Relaxed structures: TiN(001) on CaWO4(001) (scheelite structure)

The metal film is strained to fit the substrate, and the learned potential PET-MAD placed it. DFT then relaxed the substrate's upper half and the film's two nearest planes, with the rest of the film rigid.

The substrate's slab alone (16 Ca, 64 O and 16 W atoms), relaxed in r2SCAN+rVV10:
96
Lattice="10.4331 0 0 0 10.4331 0 0 0 30.1952" pbc="T T F"
O 4.069 0.885 5.5
O 9.285 0.885 5.5
O 1.153 4.341 5.501
O 6.37 4.341 5.501
O 4.069 6.101 5.5
O 9.285 6.101 5.5
O 1.153 9.557 5.501
O 6.37 9.557 5.501
W 0.002 0.004 6.503
W 5.219 0.004 6.503
Ca 2.61 2.612 6.505
Ca 7.827 2.612 6.505
W 0.002 5.221 6.503
W 5.219 5.221 6.503
Ca 2.61 7.829 6.505
Ca 7.827 7.829 6.505
O 0.915 1.295 7.402
O 6.132 1.295 7.402
O 4.304 3.931 7.402
O 9.52 3.931 7.402
O 0.915 6.512 7.402
O 6.132 6.512 7.402
O 4.304 9.147 7.402
O 9.52 9.147 7.402
O 3.473 1.25 8.287
O 8.69 1.25 8.287
O 1.745 3.975 8.285
O 6.961 3.975 8.285
O 3.473 6.466 8.287
O 8.69 6.466 8.287
O 1.745 9.191 8.285
O 6.961 9.191 8.285
W 2.61 0.003 9.245
W 7.826 0.003 9.245
Ca 0.001 2.611 9.237
Ca 5.218 2.611 9.237
W 2.61 5.219 9.245
W 7.826 5.219 9.245
Ca 0.001 7.827 9.237
Ca 5.218 7.827 9.237
O 1.349 0.814 10.221
O 6.566 0.814 10.221
O 3.867 4.403 10.221
O 9.084 4.403 10.221
O 1.349 6.03 10.221
O 6.566 6.03 10.221
O 3.867 9.62 10.221
O 9.084 9.62 10.221
O 3.843 1.789 11.102
O 9.059 1.789 11.102
O 1.375 3.428 11.101
O 6.592 3.428 11.101
O 3.843 7.005 11.102
O 9.059 7.005 11.102
O 1.375 8.645 11.101
O 6.592 8.645 11.101
Ca 0.001 0.001 12.074
Ca 5.218 0.001 12.074
W 2.609 2.609 12.097
W 7.826 2.609 12.097
Ca 0.001 5.217 12.074
Ca 5.218 5.217 12.074
W 2.609 7.825 12.097
W 7.826 7.825 12.097
O 1.726 1.36 13.041
O 6.943 1.36 13.041
O 3.492 3.858 13.04
O 8.708 3.858 13.04
O 1.726 6.576 13.041
O 6.943 6.576 13.041
O 3.492 9.075 13.04
O 8.708 9.075 13.04
O 4.29 1.326 13.908
O 9.506 1.326 13.908
O 0.93 3.892 13.908
O 6.146 3.892 13.908
O 4.29 6.543 13.908
O 9.506 6.543 13.908
O 0.93 9.109 13.908
O 6.146 9.109 13.908
Ca 2.61 0 14.812
Ca 7.827 0 14.812
W 0.003 2.608 14.805
W 5.219 2.608 14.805
Ca 2.61 5.217 14.812
Ca 7.827 5.217 14.812
W 0.003 7.825 14.805
W 5.219 7.825 14.805
O 1.143 1.721 15.811
O 6.36 1.721 15.811
O 4.08 3.496 15.812
O 9.296 3.496 15.812
O 1.143 6.937 15.811
O 6.36 6.937 15.811
O 4.08 8.713 15.812
O 9.296 8.713 15.812

The strained film alone (52 N and 52 Ti atoms), relaxed in r2SCAN+rVV10:
104
Lattice="10.4331 0 0 0 10.4331 0 0 0 30.1952" pbc="T T F"
N 0.428 0.173 17.933
N 4.441 0.975 17.933
N 8.453 1.778 17.933
N 2.033 2.58 17.933
N 6.046 3.383 17.933
N 10.058 4.185 17.933
N 3.638 4.988 17.933
N 7.651 5.79 17.933
N 1.23 6.593 17.933
N 5.243 7.396 17.933
N 9.256 8.198 17.933
N 2.836 9.001 17.933
N 6.848 9.803 17.933
Ti 2.434 0.574 18.109
Ti 6.447 1.377 18.109
Ti 0.027 2.179 18.109
Ti 4.04 2.982 18.109
Ti 8.052 3.784 18.109
Ti 1.632 4.587 18.109
Ti 5.645 5.389 18.109
Ti 9.657 6.192 18.109
Ti 3.237 6.994 18.109
Ti 7.25 7.797 18.109
Ti 0.829 8.6 18.109
Ti 4.842 9.402 18.109
Ti 8.855 10.205 18.109
Ti 0.428 0.173 20.132
N 2.434 0.574 20.14
Ti 4.441 0.976 20.132
N 6.447 1.377 20.14
Ti 8.453 1.778 20.132
N 0.027 2.179 20.14
Ti 2.033 2.581 20.132
N 4.039 2.982 20.14
Ti 6.046 3.384 20.132
N 8.052 3.785 20.14
Ti 10.059 4.186 20.132
N 1.632 4.587 20.14
Ti 3.638 4.989 20.132
N 5.644 5.39 20.14
Ti 7.651 5.791 20.132
N 9.657 6.192 20.14
Ti 1.23 6.594 20.132
N 3.237 6.995 20.14
Ti 5.243 7.396 20.132
N 7.25 7.797 20.14
Ti 9.256 8.199 20.132
N 0.829 8.6 20.14
Ti 2.836 9.001 20.132
N 4.842 9.402 20.14
Ti 6.848 9.804 20.132
N 8.855 10.205 20.14
N 0.427 0.172 22.298
Ti 2.434 0.574 22.298
N 4.44 0.975 22.298
Ti 6.447 1.376 22.298
N 8.453 1.778 22.298
Ti 0.026 2.179 22.298
N 2.033 2.58 22.298
Ti 4.039 2.981 22.298
N 6.045 3.383 22.298
Ti 8.052 3.784 22.298
N 10.058 4.185 22.298
Ti 1.631 4.586 22.298
N 3.638 4.988 22.298
Ti 5.644 5.389 22.298
N 7.65 5.79 22.298
Ti 9.657 6.192 22.298
N 1.23 6.593 22.298
Ti 3.236 6.994 22.298
N 5.243 7.395 22.298
Ti 7.249 7.797 22.298
N 9.255 8.198 22.298
Ti 0.829 8.599 22.298
N 2.835 9 22.298
Ti 4.842 9.402 22.298
N 6.848 9.803 22.298
Ti 8.854 10.204 22.298
Ti 0.427 0.172 24.41
N 2.434 0.574 24.41
Ti 4.44 0.975 24.41
N 6.447 1.376 24.41
Ti 8.453 1.778 24.41
N 0.026 2.179 24.41
Ti 2.033 2.58 24.41
N 4.039 2.981 24.41
Ti 6.045 3.383 24.41
N 8.052 3.784 24.41
Ti 10.058 4.185 24.41
N 1.631 4.586 24.41
Ti 3.638 4.988 24.41
N 5.644 5.389 24.41
Ti 7.65 5.79 24.41
N 9.657 6.192 24.41
Ti 1.23 6.593 24.41
N 3.236 6.994 24.41
Ti 5.243 7.395 24.41
N 7.249 7.797 24.41
Ti 9.255 8.198 24.41
N 0.829 8.599 24.41
Ti 2.835 9 24.41
N 4.842 9.402 24.41
Ti 6.848 9.803 24.41
N 8.854 10.204 24.41
